Relaxed structures from a DFT study of SiMe3(NHSiMe3) adsorbed on hydroxylated monoclinic HfO2(-111), with 2.3 terminal OH and 2.3 bridging OH per nm²

They can include metastable forms and reference structures, such as a clean host or a free molecule. Learned potentials proposed many of the starting structures, and made any amorphous part.

A slab (C6H31Hf36NO78Si2), relaxed in r2SCAN+rVV10 with the first 45 atoms held:
154
Lattice="11.8704 0 0 -4.9449 11.0328 0 0 0 35" pbc="T T F"
H 5.751 0.775 5.004
H 0.148 4.439 5
H 6.411 8.122 5.001
O 6.536 0.742 5.556
O 0.933 4.409 5.553
O 7.196 8.091 5.554
H 7.313 2.317 5.789
H 1.708 5.995 5.787
H -3.897 9.674 5.787
O 7.827 3.063 6.194
O 2.221 6.74 6.193
O -3.384 10.418 6.194
O 10.59 0.437 6.717
O 4.985 4.115 6.717
O -0.62 7.793 6.717
O 4.18 0.523 6.891
O -1.425 4.201 6.891
O 4.84 7.878 6.891
O 1.743 1.992 7.309
Hf 9.5 2.307 7.263
O 8.008 5.67 7.308
Hf 3.895 5.984 7.263
O 2.403 9.348 7.307
Hf -1.71 9.662 7.263
Hf 6.26 0.164 7.485
O 8.253 0.694 7.528
Hf 3.756 2.563 7.468
Hf 0.655 3.841 7.484
O 2.648 4.372 7.528
Hf -1.849 6.241 7.467
Hf 6.92 7.519 7.484
O -2.957 8.05 7.527
Hf 4.416 9.918 7.467
Hf 0.508 0.409 7.787
Hf 6.774 4.087 7.787
Hf 1.168 7.764 7.787
O 5.817 2.115 8.188
O 0.213 5.793 8.187
O 6.478 9.47 8.187
O -0.555 2.245 8.378
O 5.71 5.923 8.378
O 0.104 9.6 8.378
O 8.502 3.201 8.729
O 2.897 6.879 8.728
O -2.708 10.556 8.728
O 3.704 2.776 9.435
O -1.906 6.457 9.435
O 4.367 10.128 9.431
O 6.612 0.154 9.792
O 1.012 3.832 9.785
O 7.283 7.504 9.79
O 0.205 0.297 9.942
O 6.472 3.977 9.94
O 0.861 7.657 9.948
Hf 5.489 1.978 10.3
Hf -0.115 5.66 10.295
Hf 6.159 9.329 10.288
Hf -0.266 2.283 10.536
Hf 6 5.957 10.544
O 4.218 0.415 10.594
O -1.387 4.09 10.591
O 4.888 7.766 10.593
Hf 0.385 9.643 10.588
O 9.629 1.675 10.687
Hf 8.512 3.489 10.749
O 4.029 5.36 10.686
Hf 2.906 7.176 10.744
O -1.587 9.033 10.702
Hf -2.691 10.85 10.755
Hf 8.359 0.116 10.976
Hf 2.764 3.8 10.985
Hf -2.848 7.467 11.002
O 1.771 1.802 11.339
O 2.44 9.156 11.332
O 8.036 5.465 11.355
O 7.23 1.95 11.514
O 1.633 5.632 11.501
O -3.977 9.306 11.521
O 5.205 10.315 11.85
O 4.552 2.989 11.864
O -1.079 6.649 11.856
O -0.277 2.578 12.56
O 6.01 6.258 12.578
O 0.401 9.945 12.608
O 8.81 3.516 12.914
O 3.228 7.207 12.898
O -2.386 10.906 12.93
O 2.432 3.679 13.08
O -3.207 7.324 13.117
O 3.104 11.029 13.074
Hf 1.471 1.695 13.471
Hf 7.749 5.345 13.495
Hf 2.133 9.048 13.47
O 5.597 1.398 13.845
Hf 7.593 1.922 13.802
Hf 4.494 3.218 13.836
O 0.003 5.069 13.778
Hf 1.996 5.618 13.785
Hf -1.114 6.88 13.825
Hf -3.569 9.322 13.777
Hf 5.161 10.572 13.799
O 0.227 0.131 13.923
O 0.918 7.45 13.92
O 6.301 8.765 13.898
Hf -1.256 3.472 14.037
O 6.514 3.774 13.984
Hf 5.006 7.159 14.031
Hf -0.61 10.839 14.2
O -1.527 8.894 14.257
O 9.675 1.571 14.416
O 4.07 5.275 14.402
O 3.225 1.681 14.535
O -2.355 5.314 14.578
O 3.931 9.017 14.557
O 0.424 2.716 15.101
O 6.678 6.342 15.133
O 1.188 10.02 15.081
H 0.936 3.469 15.488
H 1.694 10.753 15.507
H 7.22 7 15.589
O 1.724 5.081 15.741
O 7.372 1.336 15.762
O -3.602 9.297 15.827
H 0.062 7.546 15.945
H 8.213 1.311 16.226
H 5.421 2.489 16.169
H 7.448 9.585 16.237
H 3.811 3.357 16.253
H 2.529 5.082 16.265
H -1.718 7.462 16.369
H -2.111 10.498 16.414
N -1.12 10.739 16.6
C -0.698 7.634 16.724
C 4.557 2.762 16.786
H 1.374 1.582 16.976
H -0.471 6.872 17.476
Si 3.762 1.244 17.56
H 4.958 3.402 17.577
Si -0.585 9.303 17.562
H 1.807 8.762 17.668
H 1.598 10.498 17.824
C 1.956 1.547 17.899
C 1.186 9.535 18.126
H 1.811 2.502 18.412
H 1.541 0.761 18.535
H -2.769 8.791 18.542
H 5.781 1.265 19.011
C -1.813 9.103 18.972
C 4.71 1.145 19.179
H 1.281 9.454 19.211
H -1.479 8.302 19.637
H -1.995 9.986 19.581
H 4.56 0.265 19.799
H 4.381 2.014 19.759

A slab (C6H31Hf36NO78Si2), relaxed in r2SCAN+rVV10 with the first 45 atoms held:
154
Lattice="11.8704 0 0 -4.9449 11.0328 0 0 0 35" pbc="T T F"
H 5.751 0.775 5.004
H 0.148 4.439 5
H 6.411 8.122 5.001
O 6.536 0.742 5.556
O 0.933 4.409 5.553
O 7.196 8.091 5.554
H 7.313 2.317 5.789
H 1.708 5.995 5.787
H -3.897 9.674 5.787
O 7.827 3.063 6.194
O 2.221 6.74 6.193
O -3.384 10.418 6.194
O 10.59 0.437 6.717
O 4.985 4.115 6.717
O -0.62 7.793 6.717
O 4.18 0.523 6.891
O -1.425 4.201 6.891
O 4.84 7.878 6.891
O 1.743 1.992 7.309
Hf 9.5 2.307 7.263
O 8.008 5.67 7.308
Hf 3.895 5.984 7.263
O 2.403 9.348 7.307
Hf -1.71 9.662 7.263
Hf 6.26 0.164 7.485
O 8.253 0.694 7.528
Hf 3.756 2.563 7.468
Hf 0.655 3.841 7.484
O 2.648 4.372 7.528
Hf -1.849 6.241 7.467
Hf 6.92 7.519 7.484
O -2.957 8.05 7.527
Hf 4.416 9.918 7.467
Hf 0.508 0.409 7.787
Hf 6.774 4.087 7.787
Hf 1.168 7.764 7.787
O 5.817 2.115 8.188
O 0.213 5.793 8.187
O 6.478 9.47 8.187
O -0.555 2.245 8.378
O 5.71 5.923 8.378
O 0.104 9.6 8.378
O 8.502 3.201 8.729
O 2.897 6.879 8.728
O -2.708 10.556 8.728
O 3.702 2.769 9.434
O -1.904 6.447 9.436
O 4.358 10.122 9.433
O 6.615 0.148 9.787
O 1.006 3.832 9.794
O 7.276 7.503 9.788
O 0.203 0.302 9.947
O 6.471 3.976 9.939
O 0.865 7.652 9.939
Hf 5.493 1.978 10.293
Hf -0.115 5.655 10.3
Hf 6.154 9.333 10.293
Hf 5.996 5.956 10.538
Hf 0.393 9.631 10.544
O 4.226 0.414 10.61
Hf -0.273 2.286 10.587
O -1.384 4.091 10.606
O 4.883 7.768 10.608
O 9.626 1.677 10.691
O 4.017 5.36 10.673
Hf 2.905 7.171 10.75
O -1.582 9.035 10.678
Hf -2.7 10.853 10.745
Hf 8.521 3.493 10.756
Hf 8.362 0.111 10.984
Hf 2.755 3.799 10.98
Hf -2.842 7.472 10.987
O 1.776 1.802 11.34
O 8.034 5.471 11.348
O 2.429 9.143 11.352
O 7.239 1.951 11.508
O 1.625 5.629 11.52
O -3.971 9.306 11.5
O 4.554 3.005 11.845
O 5.199 10.341 11.845
O -1.052 6.668 11.863
O -0.275 2.57 12.616
O 5.977 6.216 12.568
O 0.386 9.893 12.574
O 8.816 3.53 12.937
O 3.198 7.198 12.919
O -2.393 10.884 12.902
O 2.438 3.668 13.079
O -3.183 7.345 13.081
O 3.071 10.998 13.082
Hf 1.471 1.689 13.477
Hf 7.729 5.355 13.482
Hf 2.13 9.033 13.505
O 5.606 1.397 13.746
Hf 7.603 1.931 13.77
Hf 4.5 3.209 13.806
O -0.013 5.071 13.842
Hf 1.986 5.599 13.803
Hf -1.116 6.895 13.835
O 6.26 8.743 13.753
Hf -3.615 9.29 13.781
Hf 5.149 10.558 13.808
O 0.248 0.094 13.939
O 6.509 3.775 14.006
Hf 5.003 7.147 14.032
O 0.907 7.449 14.001
Hf -0.599 10.833 14.025
Hf -1.276 3.478 14.192
O 9.658 1.541 14.335
O 4.062 5.25 14.415
O -1.551 8.942 14.395
O -2.386 5.354 14.54
O 3.274 1.662 14.564
O 3.915 9.008 14.576
O 0.516 2.664 15.091
O 6.685 6.398 15.099
O 1.077 10.075 15.105
H 1.026 3.406 15.501
H 7.197 7.155 15.48
H 1.586 10.828 15.492
O 7.349 1.414 15.744
O -3.903 8.755 15.737
O 1.761 5.001 15.761
H 11.36 0.296 15.995
H -0.154 6.197 16.137
H 8.174 1.218 16.195
H 2.605 4.967 16.221
H -1.748 7.096 16.227
H -3.102 8.759 16.268
H 9.101 3.286 16.496
H 4.722 11 16.544
N 10.103 3.456 16.648
C 10.656 0.343 16.826
C -1.002 6.503 16.761
H 7.67 5.344 17.002
H -0.574 7.16 17.523
Si 10.674 2.038 17.621
Si -1.805 5.022 17.585
H 6.085 10.688 17.592
H 1.205 1.562 17.739
H 0.952 3.297 17.807
C 8.262 5.338 17.92
C 0.568 2.341 18.163
H 8.126 6.312 18.4
H 8.468 1.548 18.616
H 7.846 4.579 18.587
C 9.442 1.836 19.027
H 0.208 5.058 19.05
H 0.673 2.317 19.25
C -0.866 4.949 19.209
H 9.282 2.716 19.648
H 9.762 1.019 19.68
H -1.03 4.085 19.847
H -1.195 5.833 19.765

A slab (C6H31Hf36NO78Si2), relaxed in r2SCAN+rVV10 with the first 45 atoms held:
154
Lattice="11.8704 0 0 -4.9449 11.0328 0 0 0 35" pbc="T T F"
H 5.751 0.775 5.004
H 0.148 4.439 5
H 6.411 8.122 5.001
O 6.536 0.742 5.556
O 0.933 4.409 5.553
O 7.196 8.091 5.554
H 7.313 2.317 5.789
H 1.708 5.995 5.787
H -3.897 9.674 5.787
O 7.827 3.063 6.194
O 2.221 6.74 6.193
O -3.384 10.418 6.194
O 10.59 0.437 6.717
O 4.985 4.115 6.717
O -0.62 7.793 6.717
O 4.18 0.523 6.891
O -1.425 4.201 6.891
O 4.84 7.878 6.891
O 1.743 1.992 7.309
Hf 9.5 2.307 7.263
O 8.008 5.67 7.308
Hf 3.895 5.984 7.263
O 2.403 9.348 7.307
Hf -1.71 9.662 7.263
Hf 6.26 0.164 7.485
O 8.253 0.694 7.528
Hf 3.756 2.563 7.468
Hf 0.655 3.841 7.484
O 2.648 4.372 7.528
Hf -1.849 6.241 7.467
Hf 6.92 7.519 7.484
O -2.957 8.05 7.527
Hf 4.416 9.918 7.467
Hf 0.508 0.409 7.787
Hf 6.774 4.087 7.787
Hf 1.168 7.764 7.787
O 5.817 2.115 8.188
O 0.213 5.793 8.187
O 6.478 9.47 8.187
O -0.555 2.245 8.378
O 5.71 5.923 8.378
O 0.104 9.6 8.378
O 8.502 3.201 8.729
O 2.897 6.879 8.728
O -2.708 10.556 8.728
O 3.696 2.765 9.432
O -1.904 6.451 9.439
O 4.361 10.12 9.434
O 6.612 0.145 9.784
O 1.006 3.831 9.788
O 7.278 7.505 9.795
O 0.204 0.296 9.939
O 6.47 3.981 9.939
O 0.865 7.653 9.941
Hf 5.49 1.976 10.293
Hf -0.12 5.661 10.305
Hf 6.155 9.33 10.296
Hf -0.268 2.278 10.543
Hf 0.391 9.63 10.543
O 4.222 0.412 10.615
O -1.381 4.091 10.616
Hf 5.997 5.96 10.559
O 4.884 7.769 10.609
O 9.627 1.68 10.673
Hf 8.51 3.496 10.749
O 4.02 5.359 10.68
O -1.585 9.036 10.684
Hf 2.912 7.171 10.752
Hf -2.702 10.849 10.751
Hf 8.362 0.12 10.978
Hf 2.753 3.795 10.98
Hf -2.842 7.47 11.004
O 1.766 1.795 11.348
O 8.034 5.474 11.355
O 2.434 9.146 11.352
O 7.234 1.951 11.492
O 1.633 5.631 11.512
O -3.976 9.303 11.519
O 4.545 3.005 11.837
O 5.212 10.357 11.848
O -1.055 6.671 11.874
O -0.281 2.537 12.576
O 5.982 6.233 12.592
O 0.388 9.898 12.571
O 8.804 3.508 12.907
O 3.216 7.206 12.934
O -2.415 10.893 12.916
O 2.416 3.652 13.075
O -3.175 7.336 13.105
O 3.082 11.024 13.071
Hf 1.468 1.684 13.508
Hf 7.733 5.351 13.499
Hf 2.133 9.037 13.492
O 5.595 1.387 13.719
Hf 7.587 1.93 13.791
Hf 4.493 3.208 13.798
O -0.002 5.07 13.777
Hf 1.994 5.602 13.788
O 6.25 8.749 13.789
Hf -3.623 9.285 13.812
Hf 5.151 10.577 13.808
Hf -1.113 6.878 13.86
O 0.241 0.097 14.006
Hf -1.265 3.462 14.037
O 6.504 3.767 13.985
O 0.913 7.454 13.995
Hf -0.607 10.835 14.017
Hf 5.008 7.147 14.095
O 9.655 1.569 14.415
O 4.064 5.219 14.377
O -1.55 8.955 14.382
O 3.262 1.666 14.573
O -2.352 5.304 14.557
O 3.905 9.053 14.555
O 0.416 2.707 15.102
O 6.732 6.361 15.087
O 1.073 10.078 15.115
H 0.94 3.452 15.497
H 7.243 7.103 15.501
H 1.577 10.86 15.476
O 7.266 1.363 15.722
O 1.747 4.996 15.73
O -3.889 8.692 15.75
H 2.563 4.927 16.233
H 3.781 6.949 16.247
H -0.878 7.85 16.175
H 8.036 1.327 16.296
H -0.097 6.212 16.29
H -3.099 8.653 16.295
H 5.277 7.913 16.626
C -0.707 6.965 16.802
H 1.489 8.893 16.808
H 3.817 10.452 16.751
C 4.439 7.338 17.035
H -1.667 6.533 17.089
H 4.857 6.471 17.55
N 1.703 8.355 17.65
C 3.963 10.215 17.809
H 5.029 10.312 18.031
Si 3.358 8.472 18.107
Si 0.292 7.577 18.271
H 3.413 10.948 18.403
H -1.063 9.63 18.58
H 1.422 5.451 18.872
C -0.788 8.781 19.214
C 0.727 6.131 19.368
H -0.181 5.565 19.594
H -1.712 8.313 19.564
C 3.608 7.993 19.893
H 3.43 6.931 20.066
H -0.266 9.185 20.085
H 4.642 8.203 20.18
H 1.163 6.441 20.318
H 2.957 8.561 20.56
